Relaxed point defects in PdSiSe3 (C2/m)

Each is one defect in a periodic cell, named by the atoms that it adds and removes. Nearby atoms may have rearranged, and its site needn't be the most stable one. Unless it was free, the lattice is the bulk crystal's, which may come from another functional.

One interstitial Au atom (AuPd10Se30Si10, charge +3), relaxed in r2SCAN+rVV10:
51
Lattice="-2.8211 0 9.055 7.3011 -8.9466 0.2147 7.3011 8.9466 0.2147" pbc="T T T"
Au 7.304 -4.041 0.217
Se 5.184 1.793 0.541
Se 5.226 5.387 0.518
Se 4.968 -5.34 0.629
Se 5.091 -1.789 0.605
Se 12.47 0.021 0.749
Si 5.4 -7.195 2.026
Si 5.401 0.046 2.018
Si 5.453 3.605 1.96
Si 5.431 7.174 1.962
Si 5.114 -3.537 2.103
Se 7.56 -7.204 2.745
Se 7.578 0.033 2.709
Se 7.595 3.587 2.729
Se 7.567 7.145 2.748
Se 7.315 -3.639 2.796
Se 3.705 3.597 3.443
Se 3.641 0.028 3.491
Se 3.435 -3.558 3.601
Se 10.986 -1.796 3.664
Se 10.931 1.777 3.69
Pd 0.234 -0.036 4.222
Pd 7.664 -1.759 4.345
Pd 7.605 -5.428 4.408
Pd 7.559 1.814 4.406
Pd 7.518 5.361 4.426
Pd 4.268 5.378 5.046
Pd 4.155 -5.404 5.092
Pd 4.138 -1.734 5.123
Pd 4.245 1.832 5.058
Pd 11.512 -0.018 5.271
Se 0.775 -1.81 5.822
Se 0.848 1.759 5.811
Se 8.353 -3.575 5.884
Se 8.129 0.016 5.971
Se 8.087 3.589 6.023
Se 4.465 -3.606 6.688
Se 4.205 3.605 6.736
Se 4.183 7.159 6.735
Se 4.198 -7.182 6.75
Se 4.215 0.06 6.758
Si 6.668 -3.545 7.377
Si 6.366 -7.223 7.456
Si 6.382 0.021 7.456
Si 6.342 3.572 7.512
Si 6.325 7.139 7.515
Se -0.714 -0.003 8.734
Se 6.793 -5.349 8.852
Se 6.699 -1.794 8.872
Se 6.63 1.774 8.927
Se 6.544 5.36 8.958

One interstitial Au atom (AuPd10Se30Si10, charge +1), loosely relaxed in r2SCAN+rVV10:
51
Lattice="-2.8211 0 9.055 7.3011 -8.9466 0.2147 7.3011 8.9466 0.2147" pbc="T T T"
Au 7.307 -5.338 0.223
Se 5.258 -1.76 0.542
Se 5.319 1.82 0.503
Se 5.312 5.4 0.508
Se 4.906 -5.329 0.659
Se 12.552 0.036 0.748
Si 5.418 0.053 1.969
Si 5.455 3.612 1.953
Si 5.419 7.181 1.967
Si 5.293 -7.204 2.065
Si 5.304 -3.459 2.071
Se 7.522 7.175 2.85
Se 7.431 -7.129 2.879
Se 7.44 -3.537 2.888
Se 7.516 0.046 2.865
Se 7.544 3.612 2.86
Se 3.638 3.59 3.342
Se 3.498 -3.526 3.429
Se 3.603 0.041 3.36
Se 10.906 -1.794 3.566
Se 10.786 1.79 3.636
Pd 0.275 0.008 4.307
Pd 7.585 -5.337 4.534
Pd 7.581 -1.729 4.534
Pd 7.56 1.834 4.539
Pd 7.564 5.394 4.533
Pd 4.197 -5.344 4.945
Pd 4.218 1.816 4.948
Pd 4.214 5.375 4.938
Pd 4.2 -1.737 4.957
Pd 11.498 -0.003 5.155
Se 0.977 1.793 5.838
Se 0.873 -1.773 5.903
Se 8.292 -3.522 6.055
Se 8.173 0.06 6.127
Se 8.139 3.618 6.137
Se 4.333 -7.144 6.59
Se 4.347 -3.549 6.598
Se 4.259 0.038 6.633
Se 4.233 3.6 6.62
Se 4.261 7.167 6.609
Si 6.469 -7.223 7.406
Si 6.484 -3.475 7.413
Si 6.361 0.036 7.515
Si 6.323 3.6 7.526
Si 6.358 7.165 7.507
Se -0.785 0.028 8.726
Se 6.881 -5.352 8.815
Se 6.526 -1.77 8.944
Se 6.468 1.816 8.976
Se 6.455 5.396 8.971

One interstitial Au atom (AuPd10Se30Si10, charge +2, atomic moments summing to 0.8 μB), relaxed in r2SCAN+rVV10:
51
Lattice="-2.8211 0 9.055 7.3011 -8.9466 0.2147 7.3011 8.9466 0.2147" pbc="T T T"
Se 5.343 -5.386 0.455
Se 5.285 -1.758 0.463
Se 5.287 1.802 0.52
Se 5.105 5.383 0.605
Se 12.613 -0.004 0.722
Si 5.528 -3.568 1.826
Au 9.959 -3.535 1.761
Si 5.539 -7.143 1.941
Si 5.509 0.003 1.953
Si 5.544 3.524 2.006
Si 5.619 7.235 1.994
Se 7.644 -7.158 2.835
Se 7.62 0.001 2.843
Se 7.65 3.575 2.829
Se 7.717 7.129 2.809
Se 7.617 -3.577 2.902
Se 3.799 -3.589 3.323
Se 3.708 0.006 3.353
Se 3.737 3.611 3.432
Se 11.034 1.766 3.557
Se 11.129 -1.774 3.651
Pd 0.295 -0.025 4.278
Pd 7.599 -5.387 4.534
Pd 7.597 -1.775 4.535
Pd 7.565 1.788 4.518
Pd 7.599 5.359 4.507
Pd 4.216 -5.386 4.934
Pd 4.24 -1.793 4.925
Pd 4.158 1.778 5.002
Pd 4.259 5.387 5.04
Pd 11.555 0.039 5.229
Se 0.797 -1.804 5.897
Se 0.766 1.751 5.887
Se 8.115 0.006 6.125
Se 8.06 3.577 6.121
Se 8.086 -3.572 6.152
Se 4.109 -3.591 6.577
Se 4.172 -0.024 6.627
Se 4.104 -7.121 6.67
Se 4.141 3.579 6.692
Se 4.19 7.186 6.699
Si 6.206 -3.608 7.437
Si 6.242 -7.249 7.48
Si 6.277 0.055 7.479
Si 6.26 3.567 7.54
Si 6.307 7.136 7.545
Se -0.797 -0.013 8.759
Se 6.405 -5.396 8.876
Se 6.245 -1.808 8.896
Se 6.484 1.781 8.973
Se 6.454 5.352 8.985
